Relaxed structures: I4/mcm TlInTe2(100) on F-43m InP(111)B

2 cells of TlInTe2(100) on 8 of InP(111)B, with [010] along [10-1]; the film is strained by −0.3% and −2.5% in the plane and +1.4% along its normal. The learned potential PET-MAD placed the film on the substrate, for up to three pairs of terminations. DFT then relaxed up to 6 Å on each side of the interface, with the rest of the substrate held and the rest of the film rigid, and the same atoms of each slab alone.

The interface (80 In, 56 P, 48 Te and 24 Tl atoms), relaxed in r2SCAN+rVV10:
208
Lattice="8.3241 0 0 0 14.4177 0 0 0 64" pbc="T T F"
P 6.245 6.01 7.266
P 2.083 13.219 7.266
In 6.247 3.839 8.834
In 4.372 7.098 8.84
In 8.122 7.091 8.841
In 2.085 11.048 8.834
In 0.21 14.307 8.84
In 3.959 14.3 8.841
P 6.247 1.202 9.424
P 2.085 8.411 9.424
In 2.088 3.614 9.725
In 6.25 10.823 9.725
P 2.087 1.191 10.015
P 4.189 4.822 10.016
P 8.31 4.817 10.014
P 6.249 8.4 10.015
P 0.026 12.03 10.016
P 4.149 12.025 10.014
In 6.242 1.203 12.204
In 2.08 8.412 12.204
In 2.081 1.203 12.54
In 0.002 4.806 12.54
In 4.161 4.806 12.541
In 6.243 8.412 12.54
In 4.164 12.015 12.54
In 8.323 12.015 12.541
P 0 2.403 13.3
P 4.162 2.403 13.3
P 2.081 6.007 13.3
P 6.243 6.007 13.3
P 0 9.612 13.3
P 4.162 9.612 13.3
P 2.081 13.216 13.3
P 6.243 13.216 13.3
In 0 2.403 15.849
In 4.162 2.403 15.849
In 2.081 6.007 15.849
In 6.243 6.007 15.849
In 0 9.612 15.849
In 4.162 9.612 15.849
In 2.081 13.216 15.849
In 6.243 13.216 15.849
P 0 0 16.699
P 4.162 0 16.699
P 2.081 3.604 16.699
P 6.243 3.604 16.699
P 0 7.209 16.699
P 4.162 7.209 16.699
P 2.081 10.813 16.699
P 6.243 10.813 16.699
In 0 0 19.247
In 4.162 0 19.247
In 2.081 3.604 19.247
In 6.243 3.604 19.247
In 0 7.209 19.247
In 4.162 7.209 19.247
In 2.081 10.813 19.247
In 6.243 10.813 19.247
P 2.081 1.202 20.097
P 6.243 1.202 20.097
P 0 4.806 20.097
P 4.162 4.806 20.097
P 2.081 8.41 20.097
P 6.243 8.41 20.097
P 0 12.015 20.097
P 4.162 12.015 20.097
In 2.081 1.202 22.646
In 6.243 1.202 22.646
In 0 4.806 22.646
In 4.162 4.806 22.646
In 2.081 8.41 22.646
In 6.243 8.41 22.646
In 0 12.015 22.646
In 4.162 12.015 22.646
P 0 2.403 23.495
P 4.162 2.403 23.495
P 2.081 6.007 23.495
P 6.243 6.007 23.495
P 0 9.612 23.495
P 4.162 9.612 23.495
P 2.081 13.216 23.495
P 6.243 13.216 23.495
In 4.218 2.399 26.036
In 8.284 2.367 26.044
In 2.092 6.042 26.032
In 6.261 5.973 26.037
In 0.045 9.582 26.039
In 4.172 9.601 26.056
In 2.098 13.183 26.055
In 6.292 13.213 26.057
P 2.072 3.596 26.792
P 6.289 10.791 26.85
P 0.004 7.173 26.907
P 4.177 7.197 26.905
P 0.048 14.397 26.935
P 4.187 14.416 26.867
P 6.266 3.612 26.991
P 2.098 10.779 26.95
In 2.39 3.244 29.239
In 4.209 0.223 29.409
In 6.527 10.801 29.377
In 6.848 4.056 29.538
In 8.318 6.838 29.469
In 3.918 7.273 29.456
In 1.882 10.587 29.514
In 0.215 14.321 29.509
P 6.456 1.426 30.049
P 4.287 4.773 30.068
P 6.227 8.29 30.053
Te 4.238 11.986 30.482
P 2.157 1.202 30.633
P 1.887 8.215 30.616
P 0.061 11.99 30.603
Te 3.39 4.727 32.403
Te 6.292 0.816 32.459
Te 6.534 8.48 32.516
Tl 1.147 10.124 33.323
In 4.273 10.325 33.417
In 3.745 13.369 33.577
Tl 0.819 2.534 33.679
Tl 0.371 13.313 33.78
In 4.923 2.776 33.933
Tl 0.834 6.613 33.872
In 4.975 6.583 33.964
Te 6.135 11.914 35.032
Te 6.541 4.651 35.229
Te 3.298 8.183 35.429
Te 3.252 1.251 35.474
Te 7.486 1.055 36.388
Te 2.203 4.686 36.422
Te 7.502 8.276 36.375
Te 2.19 11.885 36.403
In 0.683 2.874 37.944
In 0.683 10.083 37.944
Tl 4.846 2.878 37.96
In 0.689 6.478 37.981
Tl 4.85 6.482 37.97
Tl 4.846 10.087 37.96
In 0.689 13.687 37.981
Tl 4.85 13.691 37.97
Te 2.196 1.092 39.526
Te 7.506 4.663 39.529
Te 2.196 8.301 39.526
Te 7.506 11.872 39.529
Te 6.357 1.088 40.724
Te 3.341 4.66 40.726
Te 6.357 8.297 40.724
Te 3.341 11.869 40.726
Tl 0.688 2.878 42.297
In 4.851 2.873 42.309
Tl 0.684 6.483 42.288
In 4.845 6.479 42.272
Tl 0.688 10.087 42.297
In 4.851 10.082 42.309
Tl 0.684 13.692 42.288
In 4.845 13.688 42.272
Te 3.344 1.058 43.857
Te 6.358 4.697 43.853
Te 3.344 8.267 43.857
Te 6.358 11.906 43.853
Te 7.503 1.055 45.054
Te 2.195 4.693 45.053
Te 7.503 8.264 45.054
Te 2.195 11.902 45.053
In 0.683 2.874 46.6
Tl 4.846 2.878 46.616
In 0.689 6.478 46.637
Tl 4.85 6.482 46.626
In 0.683 10.083 46.6
Tl 4.846 10.087 46.616
In 0.689 13.687 46.637
Tl 4.85 13.691 46.626
Te 2.196 1.092 48.181
Te 7.506 4.663 48.185
Te 2.196 8.301 48.181
Te 7.506 11.872 48.185
Te 6.357 1.088 49.38
Te 3.341 4.66 49.382
Te 6.357 8.297 49.38
Te 3.341 11.869 49.382
Tl 0.684 6.483 50.944
In 4.845 6.479 50.928
Tl 0.684 13.692 50.944
In 4.845 13.688 50.928
Tl 0.688 2.878 50.953
In 4.851 2.873 50.965
Tl 0.688 10.087 50.953
In 4.851 10.082 50.965
Te 3.324 1.064 52.498
Te 6.374 4.691 52.493
Te 3.324 8.273 52.498
Te 6.374 11.899 52.493
Te 7.518 1.074 53.762
Te 2.172 4.679 53.772
Te 7.518 8.283 53.762
Te 2.172 11.888 53.772
Tl 4.848 2.887 55.103
Tl 4.846 6.491 55.105
Tl 4.848 10.096 55.103
Tl 4.846 13.7 55.105
In 0.67 2.879 55.379
In 0.674 6.481 55.381
In 0.67 10.088 55.379
In 0.674 13.69 55.381
Te 2.225 1.079 56.857
Te 7.449 4.682 56.864
Te 2.225 8.288 56.857
Te 7.449 11.891 56.864

The strained slab of I4/mcm TlInTe2(100) alone (24 In, 48 Te and 24 Tl atoms), relaxed in r2SCAN+rVV10:
96
Lattice="8.3241 0 0 0 14.4177 0 0 0 38.4" pbc="T T F"
Te 1.77 1.782 6.809
Te 4.866 5.387 6.81
Te 1.772 8.991 6.809
Te 4.865 12.597 6.81
In 3.319 3.584 8.289
In 3.32 7.189 8.29
In 3.32 10.793 8.29
In 3.318 14.399 8.29
Tl 7.484 3.59 8.545
Tl 7.487 7.191 8.544
Tl 7.485 10.799 8.545
Tl 7.485 14.401 8.544
Te 4.819 1.782 9.913
Te 1.828 5.386 9.919
Te 4.82 8.991 9.914
Te 1.827 12.595 9.919
Te 0.68 1.789 11.15
Te 5.968 5.373 11.152
Te 0.68 8.998 11.15
Te 5.968 12.582 11.152
Tl 3.327 3.585 12.711
In 7.49 3.581 12.722
Tl 3.323 7.191 12.701
In 7.485 7.186 12.685
Tl 3.327 10.794 12.711
In 7.49 10.79 12.722
Tl 3.323 14.399 12.701
In 7.485 14.395 12.685
Te 5.984 1.766 14.27
Te 0.673 5.404 14.267
Te 5.984 8.975 14.27
Te 0.673 12.613 14.267
Te 1.819 1.763 15.467
Te 4.834 5.4 15.466
Te 1.819 8.972 15.467
Te 4.834 12.609 15.466
In 3.323 3.582 17.013
Tl 7.485 3.586 17.029
In 3.328 7.186 17.05
Tl 7.489 7.19 17.039
In 3.323 10.791 17.013
Tl 7.485 10.795 17.029
In 3.328 14.395 17.05
Tl 7.489 14.399 17.039
Te 4.835 1.8 18.595
Te 1.822 5.37 18.598
Te 4.835 9.009 18.595
Te 1.822 12.579 18.598
Te 0.672 1.796 19.794
Te 5.981 5.367 19.795
Te 0.672 9.005 19.794
Te 5.981 12.576 19.795
In 7.485 7.186 21.341
In 7.485 14.395 21.341
Tl 3.327 3.585 21.367
In 7.49 3.581 21.378
Tl 3.323 7.191 21.357
Tl 3.327 10.794 21.367
In 7.49 10.79 21.378
Tl 3.323 14.399 21.357
Te 5.984 1.766 22.926
Te 0.673 5.404 22.923
Te 5.984 8.975 22.926
Te 0.673 12.613 22.923
Te 1.819 1.763 24.123
Te 4.834 5.4 24.122
Te 1.819 8.972 24.123
Te 4.834 12.609 24.122
In 3.323 3.582 25.669
Tl 7.485 3.586 25.685
In 3.328 7.186 25.706
Tl 7.489 7.19 25.695
In 3.323 10.791 25.669
Tl 7.485 10.795 25.685
In 3.328 14.395 25.706
Tl 7.489 14.399 25.695
Te 4.851 1.794 27.234
Te 1.802 5.376 27.239
Te 4.851 9.003 27.234
Te 1.802 12.585 27.239
Te 0.65 1.782 28.513
Te 5.995 5.386 28.503
Te 0.65 8.991 28.513
Te 5.995 12.595 28.503
Tl 3.324 3.594 29.846
Tl 3.326 7.199 29.844
Tl 3.324 10.803 29.846
Tl 3.326 14.408 29.844
In 7.476 3.584 30.122
In 7.472 7.191 30.12
In 7.476 10.793 30.122
In 7.472 14.4 30.12
Te 5.927 1.785 31.605
Te 0.703 5.391 31.598
Te 5.927 8.994 31.605
Te 0.703 12.6 31.598

The interface (80 In, 56 P, 48 Te and 24 Tl atoms), relaxed in r2SCAN+rVV10:
208
Lattice="8.3241 0 0 0 14.4177 0 0 0 64" pbc="T T F"
In 4.173 2.575 7.746
In 2.248 5.921 7.744
In 6.102 5.916 7.745
In 0.011 9.783 7.746
In 1.94 13.124 7.745
In 6.41 13.13 7.744
P 0.015 0.289 7.862
P 1.844 3.461 7.858
P 6.506 3.456 7.861
P 0.013 7.205 7.93
P 4.177 7.498 7.862
P 2.344 10.665 7.861
P 6.006 10.67 7.858
P 4.175 14.414 7.93
In 0.009 0.018 10.449
In 2.071 3.595 10.447
In 6.266 3.595 10.45
In 4.171 7.227 10.449
In 2.104 10.803 10.45
In 6.234 10.804 10.447
In 4.172 -0.001 10.54
In 0.01 7.208 10.54
P 2.083 1.206 11.338
P 6.259 1.204 11.338
P 0.007 4.796 11.338
P 4.169 4.805 11.319
P 2.097 8.413 11.338
P 6.245 8.415 11.338
P 0.007 12.014 11.319
P 4.169 12.005 11.338
In 2.081 1.202 13.878
In 6.243 1.202 13.878
In 0 4.806 13.878
In 4.162 4.806 13.878
In 2.081 8.41 13.878
In 6.243 8.41 13.878
In 0 12.015 13.878
In 4.162 12.015 13.878
P 0 2.403 14.727
P 4.162 2.403 14.727
P 2.081 6.007 14.727
P 6.243 6.007 14.727
P 0 9.612 14.727
P 4.162 9.612 14.727
P 2.081 13.216 14.727
P 6.243 13.216 14.727
In 0 2.403 17.276
In 4.162 2.403 17.276
In 2.081 6.007 17.276
In 6.243 6.007 17.276
In 0 9.612 17.276
In 4.162 9.612 17.276
In 2.081 13.216 17.276
In 6.243 13.216 17.276
P 0 0 18.126
P 4.162 0 18.126
P 2.081 3.604 18.126
P 6.243 3.604 18.126
P 0 7.209 18.126
P 4.162 7.209 18.126
P 2.081 10.813 18.126
P 6.243 10.813 18.126
In 0 0 20.675
In 4.162 0 20.675
In 2.081 3.604 20.675
In 6.243 3.604 20.675
In 0 7.209 20.675
In 4.162 7.209 20.675
In 2.081 10.813 20.675
In 6.243 10.813 20.675
P 2.081 1.202 21.524
P 6.243 1.202 21.524
P 0 4.806 21.524
P 4.162 4.806 21.524
P 2.081 8.41 21.524
P 6.243 8.41 21.524
P 0 12.015 21.524
P 4.162 12.015 21.524
In 2.081 1.202 24.073
In 6.243 1.202 24.073
In 0 4.806 24.073
In 4.162 4.806 24.073
In 2.081 8.41 24.073
In 6.243 8.41 24.073
In 0 12.015 24.073
In 4.162 12.015 24.073
P 4.166 2.398 24.71
P 4.16 9.613 24.797
P 8.308 9.611 24.936
P 8.321 2.41 24.996
P 2.101 6.03 24.956
P 6.241 6.001 24.97
P 2.078 13.214 24.993
P 6.235 13.191 25.008
In 4.207 2.197 27.157
In 4.167 9.616 27.271
In 2.126 6.083 27.538
In 8.148 9.497 27.489
In 8.294 2.297 27.587
In 6.271 5.956 27.553
In 6.136 13.271 27.62
In 2.104 13.4 27.598
P 2.196 3.604 28.108
P 2.002 10.818 28.094
P 6.084 3.508 28.395
P 4.265 7.319 28.43
P 0.027 7.146 28.458
P 6.107 10.705 28.543
P 4.146 0.113 28.575
P 8.259 14.366 28.568
In 3.905 3.505 29.976
In 5.082 8.952 30.35
Te 2.135 10.014 30.448
Tl 7.013 1.211 30.794
Tl 7.973 7.845 31.116
Te 2.154 1.943 31.709
Te 5.344 12.9 31.674
Te 4.759 5.384 31.841
In 2.241 6.978 32.473
In 3.368 11.242 32.738
In 3.687 0.113 33.206
Te 4.553 8.789 33.306
Tl 7.499 10.974 33.288
Tl 7.573 3.727 33.379
In 3.381 3.674 33.652
Te 1.861 12.761 34.483
Te 5.056 1.839 34.911
Te 1.75 5.468 34.946
Te 0.73 1.794 35.907
Te 5.989 5.405 35.932
Te 0.692 9.018 35.858
Te 6.024 12.552 35.894
In 7.538 7.198 37.438
In 7.538 14.406 37.438
Tl 3.38 3.597 37.463
In 7.543 3.593 37.474
Tl 3.376 7.202 37.454
Tl 3.38 10.806 37.463
In 7.543 10.802 37.474
Tl 3.376 14.411 37.454
Te 6.037 1.778 39.022
Te 0.727 5.416 39.019
Te 6.037 8.986 39.022
Te 0.727 12.625 39.019
Te 1.872 1.774 40.22
Te 4.887 5.412 40.218
Te 1.872 8.983 40.22
Te 4.887 12.621 40.218
In 3.376 3.593 41.766
Tl 7.538 3.598 41.782
In 3.381 7.197 41.802
Tl 7.542 7.201 41.791
In 3.376 10.802 41.766
Tl 7.538 10.806 41.782
In 3.381 14.406 41.802
Tl 7.542 14.41 41.791
Te 4.888 1.811 43.347
Te 4.888 9.02 43.347
Te 1.875 5.382 43.35
Te 1.875 12.591 43.35
Te 0.725 1.807 44.546
Te 6.034 5.379 44.548
Te 0.725 9.016 44.546
Te 6.034 12.588 44.548
Tl 3.38 3.597 46.119
In 7.543 3.593 46.13
Tl 3.376 7.202 46.11
In 7.538 7.198 46.094
Tl 3.38 10.806 46.119
In 7.543 10.802 46.13
Tl 3.376 14.411 46.11
In 7.538 14.406 46.094
Te 6.037 1.778 47.678
Te 0.727 5.416 47.675
Te 6.037 8.986 47.678
Te 0.727 12.625 47.675
Te 1.872 1.774 48.876
Te 4.887 5.412 48.874
Te 1.872 8.983 48.876
Te 4.887 12.621 48.874
In 3.376 3.593 50.422
Tl 7.538 3.598 50.438
Tl 7.542 7.201 50.447
In 3.376 10.802 50.422
Tl 7.538 10.806 50.438
Tl 7.542 14.41 50.447
In 3.381 7.197 50.458
In 3.381 14.406 50.458
Te 4.904 1.805 51.986
Te 1.855 5.387 51.991
Te 4.904 9.014 51.986
Te 1.855 12.596 51.991
Te 0.703 1.794 53.266
Te 6.048 5.398 53.256
Te 0.703 9.003 53.266
Te 6.048 12.607 53.256
Tl 3.379 0.002 54.597
Tl 3.377 3.606 54.599
Tl 3.379 7.211 54.597
Tl 3.377 10.815 54.599
In 7.529 3.596 54.875
In 7.525 7.203 54.873
In 7.529 10.805 54.875
In 7.525 14.412 54.873
Te 5.98 1.797 56.358
Te 0.756 5.402 56.351
Te 5.98 9.006 56.358
Te 0.756 12.611 56.351
